Relaxed structures from a DFT study of the reaction AlCl3 → AlCl2* + Cl* (dissociative adsorption) on bare amorphous InGaZnO4

They can include metastable forms, forms that only their symmetry keeps from distorting, and reference structures, such as a clean host or a free molecule. Many lattices were held, and may come from another functional. Learned potentials proposed many of the starting structures, and made any amorphous part.

A slab (12 Ga, 6 H, 12 In, 51 O and 12 Zn atoms), relaxed in r2SCAN+rVV10 with the first 49 atoms held:
93
Lattice="10.829 0 0 0.3179 10.7511 0 0 0 25" pbc="T T F"
H 6.159 1.301 6.038
H 9.985 6.903 6
O 6.706 1.677 6.732
H 1.831 8.44 6.737
O 10.09 6.826 6.95
O 8.868 9.608 7.05
H 6.772 5.285 7.134
O 2.513 8.651 7.381
H 3.297 10.146 7.561
Zn 3.717 7.121 7.902
Zn 6.086 3.032 8.03
O 6.423 4.947 7.963
O 2.601 5.678 8.016
In 7.698 0.346 8.124
Zn 0.766 6.134 8.088
Ga 9.493 8.29 8.071
O 3.888 10.652 8.162
O 5.386 7.717 8.442
O 4.489 2.702 9.114
O 0.259 7.92 9.051
O 1.716 3.176 9.243
Zn 1.709 9.127 9.236
Ga 4.83 9.322 9.173
O 7.258 2.042 9.269
In 2.622 1.39 9.402
H 9.552 5.044 9.396
O 10.501 5.272 9.447
O 6.345 10.305 9.376
O 8.415 7.617 9.45
In 3.377 4.463 9.578
In 6.727 6.307 9.645
O 9.246 10.389 9.787
O 0.994 0.127 9.881
O 3.435 8.629 10.243
In 5.629 1.426 10.6
O 8.09 4.944 10.619
O 4.987 5.459 10.582
Ga 10.218 0.599 10.681
O 9.913 2.411 10.734
Zn 8.079 2.971 10.749
In 10.23 7.105 10.838
In 7.68 9.351 10.783
In 0.573 3.853 10.89
O 3.678 0.929 11.12
O 2.184 5.177 11.183
Zn 4.381 7.154 11.381
O 6.287 7.765 11.385
O 6.467 2.804 11.964
Zn 2.419 8.977 11.968
O 6.562 0.063 12.015
O 0.613 8.412 11.988
O 10.436 5.524 12.2
O 8.831 8.288 12.188
Zn 5.686 4.555 12.299
O 1.508 2.477 12.424
Ga 8.693 5 12.431
O 9.988 0.293 12.544
Ga 2.923 1.267 12.803
O 3.228 7.311 12.919
Ga 7.116 7.523 13.13
Ga 10.216 9.246 13.085
In 2.353 5.388 13.235
O 7.145 5.664 13.174
O 9.018 3.411 13.314
O 2.864 10.257 13.296
In 10.669 2.054 13.648
O 4.255 4.577 13.614
In 6.384 1.179 13.683
O 4.341 1.686 13.919
O 5.776 8.396 14.247
Zn 3.886 8.471 14.363
O 8.35 7.846 14.572
O 1.198 4.708 14.826
O 6.531 2.895 14.944
Ga 4.686 3.297 14.873
O 10.679 9.59 14.884
O 1.382 1.505 15.035
Zn 1.887 10.412 15.022
Ga 8.272 3.388 15.051
O 7.449 10.641 15.254
Zn 9.006 0.115 15.436
O 9.392 1.945 15.405
Ga 7.012 8.882 15.554
O 2.513 8.735 15.682
Zn 0.827 8.041 15.845
O 8.846 4.955 15.851
Ga 8.576 6.814 16.116
Ga 10.739 5.041 16.193
In 1.949 3.08 16.269
O 3.901 3.338 16.469
O 10.436 6.856 16.506
O 7.376 7.848 17.015
O 0.478 3.853 17.393

A slab (1 Al, 3 Cl, 12 Ga, 6 H, 12 In, 51 O and 12 Zn atoms), relaxed in r2SCAN+rVV10 with the first 49 atoms held:
97
Lattice="10.829 0 0 0.3179 10.7511 0 0 0 25" pbc="T T F"
H 6.159 1.301 6.038
H 9.985 6.903 6
O 6.706 1.677 6.732
H 1.831 8.44 6.737
O 10.09 6.826 6.95
O 8.868 9.608 7.05
H 6.772 5.285 7.134
O 2.513 8.651 7.381
H 3.297 10.146 7.561
Zn 3.717 7.121 7.902
Zn 6.086 3.032 8.03
O 6.423 4.947 7.963
O 2.601 5.678 8.016
In 7.698 0.346 8.124
Zn 0.766 6.134 8.088
Ga 9.493 8.29 8.071
O 3.888 10.652 8.162
O 5.386 7.717 8.442
O 4.489 2.702 9.114
O 0.259 7.92 9.051
O 1.716 3.176 9.243
Zn 1.709 9.127 9.236
Ga 4.83 9.322 9.173
O 7.258 2.042 9.269
In 2.622 1.39 9.402
H 9.552 5.044 9.396
O 10.501 5.272 9.447
O 6.345 10.305 9.376
O 8.415 7.617 9.45
In 3.377 4.463 9.578
In 6.727 6.307 9.645
O 9.246 10.389 9.787
O 0.994 0.127 9.881
O 3.435 8.629 10.243
In 5.629 1.426 10.6
O 8.09 4.944 10.619
O 4.987 5.459 10.582
Ga 10.218 0.599 10.681
O 9.913 2.411 10.734
Zn 8.079 2.971 10.749
In 10.23 7.105 10.838
In 7.68 9.351 10.783
In 0.573 3.853 10.89
O 3.678 0.929 11.12
O 2.184 5.177 11.183
Zn 4.381 7.154 11.381
O 6.287 7.765 11.385
O 6.467 2.804 11.964
Zn 2.419 8.977 11.968
O 6.554 0.069 12
O 0.608 8.401 12.016
O 10.423 5.486 12.207
O 8.836 8.276 12.165
Zn 5.716 4.572 12.279
O 1.498 2.461 12.365
O 9.96 0.279 12.539
Ga 8.695 4.942 12.462
Ga 2.922 1.28 12.809
O 3.251 7.339 12.927
Ga 7.146 7.528 13.123
Ga 10.193 9.229 13.124
In 2.415 5.417 13.216
O 7.166 5.667 13.173
O 2.889 10.259 13.296
O 9.001 3.332 13.401
In 10.653 2.017 13.591
O 4.299 4.603 13.591
In 6.392 1.21 13.656
O 4.34 1.725 13.933
O 5.803 8.403 14.233
Zn 3.909 8.523 14.364
O 8.407 7.922 14.545
O 1.324 4.731 14.829
O 1.393 1.546 14.904
Ga 4.714 3.345 14.871
O 10.724 9.626 14.881
O 6.545 2.908 14.956
Zn 1.888 10.441 15.019
O 7.507 10.682 15.147
Ga 8.257 3.421 15.165
Ga 7.036 8.947 15.513
O 9.479 2.012 15.638
O 8.897 5.1 15.6
Zn 9.017 0.013 15.72
O 2.57 8.798 15.717
Zn 0.877 8.136 15.932
Ga 10.756 5.125 15.952
Ga 8.63 6.913 16.11
In 2.027 2.975 16.281
O 3.915 3.502 16.456
O 10.499 6.877 16.505
O 7.399 7.916 16.981
O 0.237 3.724 17.083
Al 10.034 2.257 17.385
Cl 9.193 0.062 17.96
Cl 1.22 1.296 18.081
Cl 8.301 3.261 18.198

A slab (1 Al, 3 Cl, 12 Ga, 6 H, 12 In, 51 O and 12 Zn atoms), relaxed in r2SCAN+rVV10 with the first 49 atoms held:
97
Lattice="10.829 0 0 0.3179 10.7511 0 0 0 25" pbc="T T F"
H 6.159 1.301 6.038
H 9.985 6.903 6
O 6.706 1.677 6.732
H 1.831 8.44 6.737
O 10.09 6.826 6.95
O 8.868 9.608 7.05
H 6.772 5.285 7.134
O 2.513 8.651 7.381
H 3.297 10.146 7.561
Zn 3.717 7.121 7.902
Zn 6.086 3.032 8.03
O 6.423 4.947 7.963
O 2.601 5.678 8.016
In 7.698 0.346 8.124
Zn 0.766 6.134 8.088
Ga 9.493 8.29 8.071
O 3.888 10.652 8.162
O 5.386 7.717 8.442
O 4.489 2.702 9.114
O 0.259 7.92 9.051
O 1.716 3.176 9.243
Zn 1.709 9.127 9.236
Ga 4.83 9.322 9.173
O 7.258 2.042 9.269
In 2.622 1.39 9.402
H 9.552 5.044 9.396
O 10.501 5.272 9.447
O 6.345 10.305 9.376
O 8.415 7.617 9.45
In 3.377 4.463 9.578
In 6.727 6.307 9.645
O 9.246 10.389 9.787
O 0.994 0.127 9.881
O 3.435 8.629 10.243
In 5.629 1.426 10.6
O 8.09 4.944 10.619
O 4.987 5.459 10.582
Ga 10.218 0.599 10.681
O 9.913 2.411 10.734
Zn 8.079 2.971 10.749
In 10.23 7.105 10.838
In 7.68 9.351 10.783
In 0.573 3.853 10.89
O 3.678 0.929 11.12
O 2.184 5.177 11.183
Zn 4.381 7.154 11.381
O 6.287 7.765 11.385
O 6.467 2.804 11.964
Zn 2.419 8.977 11.968
O 6.554 0.068 12
O 0.607 8.405 12.011
O 10.422 5.487 12.208
O 8.835 8.277 12.169
Zn 5.713 4.57 12.279
O 1.496 2.463 12.366
O 9.958 0.283 12.538
Ga 8.694 4.943 12.461
Ga 2.919 1.279 12.808
O 3.247 7.337 12.925
Ga 7.141 7.525 13.125
Ga 10.193 9.233 13.119
In 2.409 5.416 13.217
O 7.164 5.664 13.173
O 2.886 10.259 13.296
O 9.002 3.334 13.403
In 10.652 2.017 13.592
O 4.295 4.602 13.591
In 6.386 1.203 13.659
O 4.336 1.724 13.933
O 5.795 8.401 14.232
Zn 3.902 8.518 14.366
O 8.395 7.911 14.552
O 1.315 4.729 14.829
O 1.389 1.544 14.905
Ga 4.71 3.344 14.869
O 10.715 9.626 14.877
O 6.541 2.903 14.958
Zn 1.887 10.44 15.023
Ga 8.252 3.416 15.162
O 7.499 10.675 15.151
Ga 7.027 8.94 15.517
O 9.47 2.012 15.648
O 8.885 5.087 15.623
Zn 9.009 0.012 15.723
O 2.556 8.79 15.713
Zn 0.857 8.135 15.924
Ga 10.75 5.121 15.958
Ga 8.615 6.903 16.118
In 2.025 2.975 16.281
O 3.912 3.505 16.454
O 10.487 6.873 16.506
O 7.383 7.907 16.986
O 0.237 3.72 17.086
Al 10.038 2.25 17.395
Cl 9.205 0.036 17.957
Cl 1.226 1.286 18.075
Cl 8.331 3.239 18.26

A slab (1 Al, 3 Cl, 12 Ga, 6 H, 12 In, 51 O and 12 Zn atoms), relaxed in r2SCAN+rVV10 with the first 49 atoms held:
97
Lattice="10.829 0 0 0.3179 10.7511 0 0 0 25" pbc="T T F"
H 6.159 1.301 6.038
H 9.985 6.903 6
O 6.706 1.677 6.732
H 1.832 8.44 6.737
O 10.09 6.826 6.95
O 8.868 9.608 7.05
H 6.772 5.285 7.134
O 2.513 8.651 7.381
H 3.297 10.146 7.561
Zn 3.717 7.121 7.902
Zn 6.086 3.032 8.03
O 6.423 4.947 7.963
O 2.601 5.678 8.016
In 7.698 0.346 8.124
Zn 0.766 6.134 8.088
Ga 9.493 8.29 8.071
O 3.888 10.652 8.162
O 5.386 7.717 8.442
O 4.489 2.702 9.114
O 0.259 7.92 9.051
O 1.716 3.176 9.243
Zn 1.709 9.127 9.236
Ga 4.83 9.322 9.173
O 7.258 2.042 9.269
In 2.622 1.39 9.402
H 9.552 5.044 9.396
O 10.501 5.272 9.447
O 8.415 7.617 9.45
O 6.345 10.305 9.376
In 3.377 4.463 9.578
In 6.727 6.307 9.645
O 9.246 10.39 9.787
O 0.994 0.127 9.881
O 3.435 8.628 10.243
In 5.629 1.426 10.6
O 8.09 4.944 10.619
O 4.987 5.459 10.582
Ga 10.218 0.599 10.681
O 9.913 2.411 10.734
Zn 8.079 2.971 10.749
In 10.23 7.105 10.838
In 7.68 9.351 10.783
In 0.573 3.853 10.89
O 3.678 0.929 11.12
O 2.184 5.177 11.183
Zn 4.381 7.154 11.381
O 6.286 7.765 11.385
O 6.467 2.804 11.964
Zn 2.419 8.978 11.968
O 6.555 0.068 12
O 0.608 8.4 12.018
O 10.422 5.485 12.207
O 8.836 8.275 12.163
Zn 5.715 4.571 12.28
O 1.498 2.459 12.36
O 9.96 0.278 12.539
Ga 8.695 4.941 12.462
Ga 2.922 1.279 12.81
O 3.251 7.338 12.927
Ga 7.145 7.526 13.121
Ga 10.192 9.228 13.125
In 2.415 5.417 13.216
O 7.166 5.665 13.174
O 2.894 10.256 13.297
O 8.999 3.331 13.401
In 10.654 2.017 13.587
O 4.299 4.601 13.592
In 6.394 1.208 13.657
O 4.342 1.724 13.933
O 5.805 8.403 14.233
Zn 3.909 8.527 14.359
O 8.41 7.922 14.542
O 1.326 4.727 14.829
O 1.401 1.546 14.894
Ga 4.714 3.344 14.872
O 10.726 9.625 14.882
O 6.545 2.907 14.957
Zn 1.89 10.441 15.022
O 7.511 10.68 15.147
Ga 8.257 3.418 15.168
Ga 7.04 8.945 15.512
O 9.483 2.01 15.635
O 8.901 5.097 15.6
Zn 9.021 0.012 15.721
O 2.572 8.797 15.718
Zn 0.88 8.132 15.928
Ga 10.76 5.121 15.953
Ga 8.633 6.91 16.106
In 2.029 2.971 16.279
O 3.916 3.499 16.457
O 10.503 6.874 16.502
O 7.405 7.913 16.979
O 0.239 3.72 17.087
Al 10.033 2.254 17.383
Cl 9.181 0.065 17.963
Cl 1.218 1.276 18.063
Cl 8.297 3.265 18.184

A slab (1 Al, 3 Cl, 12 Ga, 6 H, 12 In, 51 O and 12 Zn atoms), relaxed in r2SCAN+rVV10 with the first 49 atoms held:
97
Lattice="10.829 0 0 0.3179 10.7511 0 0 0 25" pbc="T T F"
H 6.159 1.301 6.038
H 9.985 6.903 6
O 6.706 1.677 6.732
H 1.831 8.44 6.737
O 10.09 6.826 6.95
O 8.868 9.608 7.05
H 6.772 5.285 7.134
O 2.513 8.651 7.381
H 3.297 10.146 7.561
Zn 3.717 7.121 7.902
Zn 6.086 3.032 8.03
O 6.423 4.947 7.963
O 2.601 5.678 8.016
In 7.698 0.346 8.124
Zn 0.766 6.134 8.088
Ga 9.493 8.29 8.071
O 3.888 10.652 8.162
O 5.386 7.717 8.442
O 4.489 2.702 9.114
O 0.259 7.92 9.051
O 1.716 3.176 9.243
Zn 1.709 9.127 9.236
Ga 4.83 9.322 9.173
O 7.258 2.042 9.269
In 2.622 1.39 9.402
H 9.552 5.044 9.396
O 10.501 5.272 9.447
O 6.345 10.305 9.376
O 8.415 7.617 9.45
In 3.377 4.463 9.578
In 6.727 6.307 9.645
O 9.246 10.389 9.787
O 0.994 0.127 9.881
O 3.435 8.629 10.243
In 5.629 1.426 10.6
O 8.09 4.944 10.619
O 4.987 5.459 10.582
Ga 10.218 0.599 10.681
O 9.913 2.411 10.734
Zn 8.079 2.971 10.749
In 10.23 7.105 10.838
In 7.68 9.351 10.783
In 0.573 3.853 10.89
O 3.678 0.929 11.12
O 2.184 5.177 11.183
Zn 4.381 7.154 11.381
O 6.287 7.765 11.385
O 6.467 2.804 11.964
Zn 2.419 8.977 11.968
O 6.542 0.063 12.011
O 0.596 8.429 11.981
O 10.41 5.473 12.209
O 8.825 8.269 12.178
Zn 5.704 4.563 12.28
O 1.51 2.456 12.353
O 9.907 0.299 12.502
Ga 8.682 4.937 12.467
Ga 2.923 1.271 12.789
O 3.244 7.347 12.932
Ga 7.094 7.529 13.146
Ga 10.18 9.246 13.104
In 2.4 5.437 13.215
O 7.153 5.655 13.182
O 2.824 10.284 13.292
In 10.648 2.001 13.523
O 9.022 3.329 13.469
O 4.278 4.594 13.586
In 6.361 1.154 13.697
O 4.315 1.709 13.942
O 5.715 8.429 14.233
Zn 3.801 8.495 14.46
O 8.318 7.909 14.573
O 1.259 4.692 14.769
O 10.654 9.748 14.81
Ga 4.69 3.335 14.863
O 1.245 1.567 14.951
O 6.516 2.886 14.961
Zn 1.813 10.448 14.996
Ga 8.224 3.405 15.187
O 7.461 10.679 15.249
Ga 6.954 8.928 15.539
O 8.826 5.044 15.758
O 2.433 8.822 15.764
Zn 8.976 0.053 15.858
Ga 10.735 5.214 15.898
O 9.326 2.05 15.952
In 1.972 3.027 16.23
Ga 8.549 6.906 16.154
Zn 0.622 8.499 16.285
O 3.871 3.49 16.44
O 10.419 6.916 16.43
O 7.219 7.823 16.973
O 0.272 3.902 17.132
Al 10.117 2.492 17.513
Cl 9.97 9.714 17.741
Cl 1.092 1.303 18.065
Cl 8.662 2.684 18.995

A slab (1 Al, 3 Cl, 12 Ga, 6 H, 12 In, 51 O and 12 Zn atoms), relaxed in r2SCAN+rVV10 with the first 49 atoms held:
97
Lattice="10.829 0 0 0.3179 10.7511 0 0 0 25" pbc="T T F"
H 6.159 1.301 6.038
H 9.985 6.903 6
O 6.706 1.677 6.732
H 1.831 8.44 6.737
O 10.09 6.826 6.95
O 8.868 9.608 7.05
H 6.772 5.285 7.134
O 2.513 8.651 7.381
H 3.297 10.146 7.561
Zn 3.717 7.121 7.902
Zn 6.086 3.032 8.03
O 6.423 4.947 7.963
O 2.601 5.678 8.016
In 7.698 0.346 8.124
Zn 0.766 6.134 8.088
Ga 9.493 8.29 8.071
O 3.888 10.652 8.162
O 5.386 7.717 8.442
O 4.489 2.702 9.114
O 0.259 7.92 9.051
O 1.716 3.176 9.243
Zn 1.709 9.127 9.236
Ga 4.83 9.322 9.173
O 7.258 2.042 9.269
In 2.622 1.39 9.402
H 9.552 5.044 9.396
O 10.501 5.272 9.447
O 6.345 10.305 9.376
O 8.415 7.617 9.45
In 3.377 4.463 9.578
In 6.727 6.307 9.645
O 9.246 10.389 9.787
O 0.994 0.127 9.881
O 3.435 8.629 10.243
In 5.629 1.426 10.6
O 8.09 4.944 10.619
O 4.987 5.459 10.582
Ga 10.218 0.599 10.681
O 9.913 2.411 10.734
Zn 8.079 2.971 10.749
In 10.23 7.105 10.838
In 7.68 9.351 10.783
In 0.573 3.853 10.89
O 3.678 0.929 11.12
O 2.184 5.177 11.183
Zn 4.381 7.154 11.381
O 6.287 7.765 11.385
O 6.467 2.804 11.964
Zn 2.419 8.977 11.968
O 6.519 0.056 12.026
O 0.598 8.436 11.975
Zn 5.714 4.558 12.241
O 10.435 5.508 12.205
O 8.825 8.284 12.186
O 1.496 2.44 12.38
Ga 8.703 4.983 12.423
O 9.925 0.296 12.532
Ga 2.902 1.242 12.787
O 3.227 7.32 12.901
Ga 7.143 7.504 13.13
Ga 10.206 9.251 13.111
In 2.363 5.403 13.232
O 7.165 5.631 13.188
O 8.981 3.36 13.327
O 2.875 10.254 13.334
O 4.272 4.625 13.503
In 10.623 2.044 13.565
In 6.315 1.152 13.716
O 4.263 1.734 13.968
Zn 3.94 8.441 14.349
O 5.836 8.4 14.256
O 8.393 7.79 14.564
O 1.19 4.548 14.716
Ga 4.632 3.41 14.826
O 6.442 2.919 14.933
O 10.644 9.546 14.889
O 1.095 1.435 15.02
Ga 8.131 3.504 14.999
Zn 2.118 10.439 15.235
O 7.551 10.652 15.207
Ga 7.105 8.895 15.538
O 9.221 2.094 15.639
O 2.561 8.615 15.635
Zn 9.09 0.062 15.708
O 8.903 4.988 15.76
Zn 0.828 8.065 15.789
Ga 10.81 4.986 15.997
Ga 8.688 6.843 16.146
In 2.086 2.72 16.303
O 3.747 3.8 16.318
O 10.56 6.754 16.501
O 7.543 7.937 17.036
O 0.299 3.534 17.156
Cl 2.897 0.598 17.297
Al 9.76 2.43 17.307
Cl 10.106 0.325 17.873
Cl 8.203 3.223 18.473

A slab (1 Al, 3 Cl, 12 Ga, 6 H, 12 In, 51 O and 12 Zn atoms), relaxed in r2SCAN+rVV10 with the first 49 atoms held:
97
Lattice="10.829 0 0 0.3179 10.7511 0 0 0 25" pbc="T T F"
H 6.159 1.301 6.038
H 9.985 6.903 6
O 6.706 1.677 6.732
H 1.831 8.44 6.737
O 10.09 6.826 6.95
O 8.868 9.608 7.05
H 6.772 5.285 7.134
O 2.513 8.651 7.381
H 3.297 10.146 7.561
Zn 3.717 7.121 7.902
Zn 6.086 3.032 8.03
O 6.423 4.947 7.963
O 2.601 5.678 8.016
In 7.698 0.346 8.124
Zn 0.766 6.134 8.088
Ga 9.493 8.29 8.071
O 3.888 10.652 8.162
O 5.386 7.717 8.442
O 4.489 2.702 9.114
O 0.259 7.92 9.051
O 1.716 3.176 9.243
Zn 1.709 9.127 9.236
Ga 4.83 9.322 9.173
O 7.258 2.042 9.269
In 2.622 1.39 9.402
H 9.552 5.044 9.396
O 10.501 5.272 9.447
O 6.345 10.305 9.376
O 8.415 7.617 9.45
In 3.377 4.463 9.578
In 6.727 6.307 9.645
O 9.246 10.389 9.787
O 0.994 0.127 9.881
O 3.435 8.629 10.243
In 5.629 1.426 10.6
O 8.09 4.944 10.619
O 4.987 5.459 10.582
Ga 10.218 0.599 10.681
O 9.913 2.411 10.734
Zn 8.079 2.971 10.749
In 10.23 7.105 10.838
In 7.68 9.351 10.783
In 0.573 3.853 10.89
O 3.678 0.929 11.12
O 2.184 5.177 11.183
Zn 4.381 7.154 11.381
O 6.287 7.765 11.385
O 6.467 2.804 11.964
Zn 2.419 8.977 11.968
O 0.579 8.473 11.931
O 6.642 0.116 11.974
O 10.416 5.551 12.196
O 1.554 2.466 12.322
Zn 5.725 4.575 12.29
Ga 8.678 5.022 12.436
O 8.77 8.33 12.41
O 10.076 0.353 12.583
Ga 2.941 1.297 12.818
O 3.192 7.303 12.931
Ga 10.249 9.32 13.085
In 2.377 5.322 13.229
O 7.162 5.732 13.194
Ga 7.104 7.591 13.209
O 8.986 3.417 13.294
O 2.863 10.256 13.275
O 4.295 4.591 13.596
In 6.425 1.213 13.651
In 10.789 2.297 13.684
O 4.372 1.688 13.927
O 5.777 8.698 13.953
Zn 3.925 8.664 14.144
O 1.067 4.372 14.537
Zn 1.665 10.43 14.837
O 1.518 1.518 14.912
O 6.553 2.912 14.945
Ga 4.707 3.316 14.871
O 10.708 9.522 14.93
Ga 8.299 3.36 15.061
O 7.878 7.798 15.072
O 7.506 10.688 15.198
Zn 9.045 0.134 15.387
O 9.484 1.959 15.395
Ga 6.61 9.115 15.582
O 2.68 8.945 15.689
O 8.967 4.878 15.849
Ga 10.894 4.874 16.034
O 10.664 6.733 16.135
Ga 8.771 6.71 16.223
Zn 1.075 8.053 16.221
O 3.921 3.493 16.446
In 2.084 2.737 16.488
O 5.303 9.103 16.805
Al 3.664 9.264 17.153
O 0.638 3.82 17.351
Cl 2.709 0.486 17.916
Cl 8.125 7.333 18.172
Cl 2.441 7.891 18.361

A slab (1 Al, 3 Cl, 12 Ga, 6 H, 12 In, 51 O and 12 Zn atoms), relaxed in r2SCAN+rVV10 with the first 49 atoms held:
97
Lattice="10.829 0 0 0.3179 10.7511 0 0 0 25" pbc="T T F"
H 6.159 1.301 6.038
H 9.985 6.903 6
O 6.706 1.677 6.732
H 1.832 8.44 6.737
O 10.09 6.826 6.95
O 8.868 9.608 7.05
H 6.772 5.285 7.134
O 2.513 8.651 7.381
H 3.297 10.146 7.561
Zn 3.717 7.121 7.902
Zn 6.086 3.032 8.03
O 6.423 4.947 7.963
O 2.601 5.678 8.016
In 7.698 0.346 8.124
Zn 0.766 6.134 8.088
Ga 9.493 8.29 8.071
O 3.888 10.652 8.162
O 5.386 7.717 8.442
O 4.489 2.702 9.114
O 0.259 7.92 9.051
O 1.716 3.176 9.243
Zn 1.709 9.127 9.236
Ga 4.83 9.322 9.173
O 7.258 2.042 9.269
In 2.622 1.39 9.402
H 9.552 5.044 9.396
O 10.501 5.272 9.447
O 8.415 7.617 9.45
O 6.345 10.305 9.376
In 3.377 4.463 9.578
In 6.727 6.307 9.645
O 9.246 10.39 9.787
O 0.994 0.127 9.881
O 3.435 8.628 10.243
In 5.629 1.426 10.6
O 8.09 4.944 10.619
O 4.987 5.459 10.582
Ga 10.218 0.599 10.681
O 9.913 2.411 10.734
Zn 8.079 2.971 10.749
In 10.23 7.105 10.838
In 7.68 9.351 10.783
In 0.573 3.853 10.89
O 3.678 0.929 11.12
O 2.184 5.177 11.183
Zn 4.381 7.154 11.381
O 6.286 7.765 11.385
O 6.467 2.804 11.964
Zn 2.419 8.978 11.968
O 6.542 0.063 12.012
O 0.596 8.429 11.981
O 10.41 5.473 12.208
O 8.825 8.27 12.18
Zn 5.705 4.563 12.279
O 1.511 2.458 12.355
O 9.907 0.299 12.503
Ga 8.683 4.936 12.467
Ga 2.924 1.271 12.79
O 3.244 7.347 12.933
Ga 7.095 7.528 13.148
Ga 10.182 9.246 13.105
In 2.4 5.436 13.215
O 7.155 5.653 13.182
O 2.82 10.287 13.29
In 10.651 1.998 13.526
O 9.025 3.329 13.471
O 4.279 4.596 13.585
In 6.365 1.156 13.697
O 4.317 1.71 13.941
O 5.716 8.424 14.239
Zn 3.803 8.479 14.471
O 8.319 7.907 14.574
O 1.263 4.694 14.773
O 10.656 9.747 14.811
Ga 4.694 3.337 14.862
O 1.247 1.566 14.954
O 6.52 2.887 14.962
Zn 1.819 10.447 14.996
Ga 8.228 3.405 15.189
O 7.464 10.678 15.247
Ga 6.958 8.927 15.541
O 8.83 5.044 15.763
O 2.436 8.82 15.767
Zn 8.978 0.052 15.859
Ga 10.74 5.213 15.904
O 9.328 2.049 15.955
In 1.976 3.026 16.23
Ga 8.553 6.907 16.157
Zn 0.624 8.5 16.287
O 3.874 3.494 16.438
O 10.423 6.916 16.435
O 7.226 7.826 16.977
O 0.275 3.898 17.134
Al 10.124 2.485 17.516
Cl 9.972 9.717 17.743
Cl 1.103 1.299 18.064
Cl 8.679 2.666 19.008
